Relaxed structures: Pnma YF3(101) on R-3m CdCl2(0001)

1 cell of YF3(101) on 4 of CdCl2(0001), with [010] along [10-10]; the film is strained by −0.4% and −2.7% in the plane and +1.5% along its normal. The learned potential PET-MAD placed the film on the substrate, for up to three pairs of terminations. DFT then relaxed up to 6 Å on each side of the interface, with the rest of the substrate held and the rest of the film rigid, and the same atoms of each slab alone.

The interface (16 Cd, 32 Cl, 72 F and 24 Y atoms), relaxed in r2SCAN+rVV10:
144
Lattice="0 6.6513 0 -7.6803 0 0 0 0 57.6" pbc="T T F"
Cl -5.763 1.107 6.595
Cl -1.923 1.107 6.595
Cl -3.843 4.432 6.595
Cl -0.003 4.432 6.595
Cd -5.762 3.325 8.039
Cd -1.922 3.325 8.039
Cd -3.842 6.651 8.039
Cd -0.002 6.651 8.039
Cl -3.843 2.217 9.474
Cl -0.003 2.217 9.474
Cl -5.763 5.542 9.474
Cl -1.923 5.542 9.474
Cl -3.84 0 12.436
Cl 0 0 12.436
Cl -5.76 3.326 12.436
Cl -1.92 3.326 12.436
Cd -3.84 2.217 13.876
Cd 0 2.217 13.876
Cd -5.76 5.543 13.876
Cd -1.92 5.543 13.876
Cl -5.76 1.109 15.315
Cl -1.92 1.109 15.315
Cl -3.84 4.434 15.315
Cl 0 4.434 15.315
Cl -3.84 2.217 18.228
Cl 0 2.217 18.228
Cl -5.76 5.543 18.228
Cl -1.92 5.543 18.228
Cd -5.76 1.109 19.668
Cd -1.92 1.109 19.668
Cd -3.84 4.434 19.668
Cd 0 4.434 19.668
Cl -3.84 0 21.107
Cl 0 0 21.107
Cl -5.76 3.326 21.107
Cl -1.92 3.326 21.107
Cl -5.796 1.103 24.023
Cl -1.97 1.192 24.147
Cl -0.117 4.422 24.079
Cl -3.801 4.499 24.099
Cd -0.041 0.01 25.439
Cd -5.793 3.384 25.352
Cd -3.889 0.027 25.553
Cd -1.964 3.367 25.73
Cl -7.607 2.225 26.928
Cl -4.001 2.274 26.879
Cl -5.845 5.563 26.917
Cl -1.926 5.647 27.016
F -1.971 2.938 28.838
F -5.826 2.876 29.419
F -4.128 0.815 29.565
F -4.096 4.881 29.571
Y -0.183 2.846 30.093
Y -3.751 2.852 30.286
F -7.221 0.728 30.353
F -7.234 4.97 30.352
F -1.888 1.492 30.898
Y -5.25 6.171 30.908
F -1.881 4.176 30.976
Y -1.127 6.17 31.568
F -5.085 1.597 31.774
F -5.086 4.099 31.774
F -3.35 6.175 32.167
F -7.511 2.844 32.321
F -6.807 6.173 32.717
F -3.172 2.847 33.053
F -1.465 0.769 33.388
F -1.457 4.942 33.407
Y -5.337 2.849 33.643
F -4.751 0.764 34.212
Y -1.23 2.851 34.179
F -4.751 4.937 34.208
F -7.056 1.599 34.557
F -7.051 4.098 34.557
Y -2.92 6.175 34.647
Y -6.445 6.176 35.114
F -2.65 1.599 35.439
F -2.655 4.096 35.436
F -0.947 6.169 35.821
F -5.014 2.851 35.992
F -4.369 6.172 36.446
F -0.757 2.853 36.618
F -6.733 0.772 37
F -6.731 4.929 37.002
Y -2.94 2.848 37.323
Y -6.478 2.85 37.791
F -2.311 0.776 37.856
F -2.316 4.931 37.852
F -4.639 1.598 38.22
F -4.634 4.093 38.224
Y -0.473 6.174 38.285
Y -4.01 6.176 38.753
F -0.215 1.599 39.077
F -0.22 4.096 39.075
F -6.193 6.169 39.46
F -2.579 2.851 39.63
F -1.934 6.172 40.085
F -6.002 2.853 40.257
F -4.298 0.772 40.638
F -4.296 4.929 40.641
Y -0.505 2.848 40.962
Y -4.043 2.85 41.43
F -7.557 0.776 41.495
F -7.562 4.931 41.491
F -2.204 1.598 41.859
F -2.199 4.093 41.863
Y -5.719 6.174 41.924
Y -1.575 6.176 42.392
F -5.461 1.599 42.716
F -5.465 4.096 42.714
F -3.758 6.169 43.099
F -0.144 2.851 43.269
F -7.18 6.172 43.724
F -3.567 2.853 43.895
F -1.864 0.772 44.277
F -1.861 4.929 44.28
Y -5.751 2.848 44.601
F -5.122 0.776 45.134
Y -1.608 2.85 45.069
F -5.127 4.931 45.13
F -7.441 1.608 45.518
F -7.441 4.088 45.522
Y -3.282 6.176 45.532
Y -6.862 6.175 46.094
F -3.05 1.608 46.331
F -3.051 4.092 46.329
F -1.339 6.175 46.632
F -5.388 2.851 47.009
F -4.695 6.176 47.382
F -1.16 2.853 47.571
F -7.127 0.762 47.988
F -7.128 4.939 47.988
Y -3.378 2.851 48.157
F -2.593 0.869 48.813
Y -6.948 2.851 48.824
F -2.594 4.833 48.813
F -4.95 1.645 49.363
F -4.951 4.057 49.363
Y -0.748 6.177 49.541
Y -4.317 6.177 49.6
F -0.352 1.558 50.22
F -0.355 4.144 50.219
F -6.306 6.181 50.424
F -2.617 6.17 50.962

The strained slab of Pnma YF3(101) alone (72 F and 24 Y atoms), relaxed in r2SCAN+rVV10:
96
Lattice="0 6.6513 0 -7.6803 0 0 0 0 35.84" pbc="T T F"
F -1.929 2.853 6.851
F -5.889 2.852 7.393
F -4.166 0.823 7.579
F -4.168 4.882 7.578
Y -0.21 2.853 8.175
Y -3.777 2.853 8.255
F -7.244 0.734 8.429
F -7.245 4.972 8.428
F -1.923 1.506 8.979
F -1.924 4.201 8.977
Y -5.257 6.178 8.963
Y -1.142 6.178 9.634
F -5.077 1.614 9.803
F -5.077 4.091 9.803
F -3.362 6.178 10.216
F -7.525 2.852 10.387
F -6.811 6.179 10.777
F -3.173 2.852 11.146
F -1.469 0.767 11.459
F -1.47 4.937 11.457
Y -5.333 2.853 11.691
F -4.755 0.765 12.264
Y -1.234 2.852 12.254
F -4.756 4.941 12.261
F -7.055 1.602 12.616
F -7.054 4.104 12.617
Y -2.927 6.176 12.713
Y -6.451 6.179 13.18
F -2.656 1.601 13.504
F -2.661 4.098 13.502
F -0.954 6.172 13.887
F -5.02 2.853 14.057
F -4.375 6.175 14.512
F -0.763 2.856 14.684
F -6.739 0.775 15.065
F -6.737 4.932 15.068
Y -2.946 2.85 15.389
F -2.317 0.778 15.922
Y -6.484 2.852 15.857
F -2.322 4.934 15.918
F -4.645 1.6 16.285
F -4.64 4.096 16.29
Y -0.48 6.176 16.351
Y -4.016 6.179 16.818
F -0.222 1.601 17.143
F -0.226 4.098 17.14
F -6.199 6.172 17.526
F -2.585 2.853 17.696
F -1.941 6.175 18.151
F -6.008 2.856 18.322
F -4.305 0.775 18.704
F -4.302 4.932 18.706
Y -0.511 2.85 19.027
Y -4.049 2.852 19.496
F -7.563 0.778 19.561
F -7.568 4.934 19.557
F -2.21 1.6 19.924
F -2.205 4.096 19.928
Y -5.725 6.176 19.989
Y -1.581 6.179 20.457
F -5.467 1.601 20.782
F -5.471 4.098 20.779
F -3.764 6.172 21.164
F -0.151 2.853 21.335
F -7.186 6.175 21.79
F -3.574 2.856 21.961
F -1.87 0.775 22.343
F -1.867 4.932 22.345
Y -5.757 2.85 22.666
Y -1.614 2.852 23.135
F -5.128 0.778 23.2
F -5.133 4.934 23.195
F -7.447 1.611 23.583
F -7.447 4.091 23.587
Y -3.289 6.178 23.598
Y -6.868 6.177 24.159
F -3.056 1.611 24.396
F -3.057 4.095 24.395
F -1.345 6.177 24.698
F -5.394 2.854 25.074
F -4.701 6.178 25.448
F -1.166 2.855 25.636
F -7.133 0.764 26.054
F -7.135 4.942 26.054
Y -3.384 2.854 26.223
F -2.599 0.872 26.878
Y -6.954 2.854 26.89
F -2.6 4.836 26.879
F -4.956 1.648 27.428
F -4.957 4.059 27.428
Y -0.754 6.18 27.607
Y -4.323 6.18 27.666
F -0.358 1.56 28.285
F -0.361 4.146 28.284
F -6.312 6.184 28.49
F -2.623 6.173 29.028
